Relaxed crystal structures

KV4O10 (C2/m), relaxed in r2SCAN+U:
{"group": "C2/m", "cell": {"a": 11.515, "b": 3.645, "c": 9.664, "beta": 100.95}, "sites": [["K", "2b", 0, 0.5, 0], ["V", "4i", 0.2044, 0, 0.3357], ["V", "4i", 0.9106, 0, 0.3397], ["O", "4i", 0.3787, 0, 0.3684], ["O", "4i", 0.0653, 0, 0.4036], ["O", "4i", 0.7407, 0, 0.3795], ["O", "4i", 0.9019, 0, 0.1729], ["O", "4i", 0.157, 0, 0.1698]]}

KV2O4 (Pmmn), relaxed in r2SCAN+U:
{"group": "Pmmn", "origin": 2, "cell": {"a": 6.03, "b": 12.65, "c": 4.98}, "sites": [["K", "2a", 0.25, 0.25, 0.5448], ["K", "2b", 0.25, 0.75, 0.8429], ["V", "4c", 0, 0, 0], ["V", "4e", 0.25, -0.0074, 0.4853], ["O", "8g", 0.0067, 0.0815, 0.3373], ["O", "4e", 0.25, 0.0728, 0.8233], ["O", "4e", 0.25, 0.9132, 0.1812]]}

KV2O4 (Pmmn), relaxed in r2SCAN:
{"group": "Pmmn", "origin": 2, "cell": {"a": 6.011, "b": 12.676, "c": 4.935}, "sites": [["K", "2a", 0.25, 0.25, 0.5403], ["K", "2b", 0.25, 0.75, 0.8449], ["V", "4c", 0, 0, 0], ["V", "4e", 0.25, -0.0069, 0.488], ["O", "8g", 0.005, 0.0814, 0.3327], ["O", "4e", 0.25, 0.0749, 0.8276], ["O", "4e", 0.25, 0.9146, 0.1708]]}

KV2O4 (Pmmn), relaxed in r2SCANh:
{"group": "Pmmn", "origin": 2, "cell": {"a": 6.002, "b": 12.63, "c": 4.967}, "sites": [["K", "2a", 0.25, 0.25, 0.5456], ["K", "2b", 0.25, 0.75, 0.843], ["V", "4c", 0, 0, 0], ["V", "4e", 0.25, -0.007, 0.4849], ["O", "8g", 0.0068, 0.0814, 0.3382], ["O", "4e", 0.25, 0.0726, 0.8231], ["O", "4e", 0.25, 0.9135, 0.1834]]}

KV3O6 (C2/c), relaxed in r2SCAN+U:
{"group": "C2/c", "cell": {"a": 8.648, "b": 5.113, "c": 12.865, "beta": 91.28}, "sites": [["K", "4e", 0, 0.3437, 0.25], ["V", "4a", 0, 0, 0], ["V", "8f", 0.328, 1.0032, -0.0032], ["O", "8f", -0.0051, 0.6567, 0.0761], ["O", "8f", 0.3245, 0.6667, 0.0796], ["O", "8f", 0.6693, 0.6701, 0.0802]]}

KV8O20 (Pmm2), relaxed in r2SCAN+U:
{"group": "Pmm2", "cell": {"a": 11.309, "b": 7.168, "c": 4.83}, "sites": [["K", "1a", 0, 0, 0.39], ["V", "4i", 0.1541, 0.2541, 0.883], ["V", "2e", 0.3502, 0, 0.114], ["V", "2f", 0.3508, 0.5, 0.1179], ["O", "2g", 0, 0.247, -0.0247], ["O", "4i", 0.1531, 0.2557, 0.5549], ["O", "4i", 0.3201, 0.2505, 0.0157], ["O", "1c", 0.5, 0, 1.0034], ["O", "1d", 0.5, 0.5, 1.0042], ["O", "2e", 0.3537, 0, 0.4388], ["O", "2f", 0.3565, 0.5, 0.4421], ["O", "2e", 0.1803, 0, 0.9919], ["O", "2f", 0.1798, 0.5, 0.9982]]}

KV2O4 (Pnma), relaxed in r2SCAN+U:
{"group": "Pnma", "cell": {"a": 9.623, "b": 2.921, "c": 10.919}, "sites": [["K", "4c", 0.7537, 0.25, 0.6551], ["V", "4c", 0.4238, 0.25, 0.1058], ["V", "4c", 0.429, 0.25, 0.6072], ["O", "4c", 0.2128, 0.25, 0.1326], ["O", "4c", 0.1018, 0.25, 0.4868], ["O", "4c", 0.5174, 0.25, 0.7797], ["O", "4c", 0.4378, 0.25, 0.4298]]}

KV2O4 (Immm), relaxed in r2SCAN+U:
{"group": "Immm", "cell": {"a": 3.694, "b": 15.425, "c": 2.996}, "sites": [["K", "2a", 0, 0, 0], ["V", "4h", 0, 0.3163, 0.5], ["O", "4g", 0, 0.2157, 0], ["O", "4g", 0, 0.3922, 0]]}
